Relaxed point defects in ZrTiC2 (R-3m)

Each is one defect in a periodic cell, named by the atoms that it adds and removes. Nearby atoms may have rearranged, and its site needn't be the most stable one. Unless it was free, the lattice is the bulk crystal's, which may come from another functional.

N in place of one C atom (C29NTi15Zr15), relaxed in PBEsol:
60
Lattice="-3.1817 -7.3477 5.1663 -7.9542 0.9185 5.1663 -7.9542 -0.9185 -5.1663" pbc="T T T"
Ti -9.547 -1.838 -2.584
Ti -6.361 -1.838 -2.584
C -9.541 -3.666 -1.374
C -11.129 -0.919 -1.376
N -7.954 -0.918 -1.356
C -4.779 -0.919 -1.376
Zr -9.544 -5.509 -0.001
Zr -11.137 -2.757 0
Zr -4.771 -2.757 0.002
Zr -7.954 -2.75 -0.005
Zr -12.724 0.001 0
Zr -9.54 -0.002 -0.003
Zr -6.368 -0.002 -0.003
Zr -3.184 -0.001 0.001
Zr 0 0 -0.001
C -12.723 -7.351 1.384
C -9.549 -7.351 1.383
C -14.318 -4.593 1.377
C -11.137 -4.599 1.38
C -7.954 -4.588 1.372
C -4.772 -4.591 1.377
C -15.908 -1.831 1.385
C -12.732 -1.834 1.381
C -9.543 -1.836 1.369
C -6.366 -1.834 1.369
C -3.176 -1.833 1.381
Ti -14.316 -6.429 2.582
Ti -11.135 -6.427 2.584
Ti -7.955 -6.43 2.582
Ti -15.907 -3.672 2.582
Ti -12.725 -3.673 2.582
Ti -9.543 -3.674 2.583
Ti -6.366 -3.676 2.582
Ti -3.184 -3.676 2.582
Ti -11.136 -0.918 2.583
Ti -7.954 -0.918 2.583
Ti -4.773 -0.917 2.582
C -15.909 -5.512 3.792
C -12.722 -5.516 3.79
C -9.55 -5.517 3.788
C -6.363 -5.512 3.789
C -3.181 -5.51 3.789
C -11.134 -2.754 3.788
C -7.956 -2.757 3.789
C -4.774 -2.755 3.79
C -14.32 -2.749 3.79
C -9.546 0.001 3.789
C -6.363 0 3.789
Zr -14.318 -4.593 5.168
Zr -11.136 -4.591 5.169
Zr -7.954 -4.593 5.169
Zr -4.773 -4.592 5.165
Zr -9.545 -1.837 5.165
Zr -6.362 -1.837 5.164
C -14.314 -6.432 6.537
C -11.136 -6.435 6.535
C -7.957 -6.433 6.538
C -9.545 -3.674 6.543
Ti -12.731 -5.513 7.75
Ti -9.543 -5.51 7.75
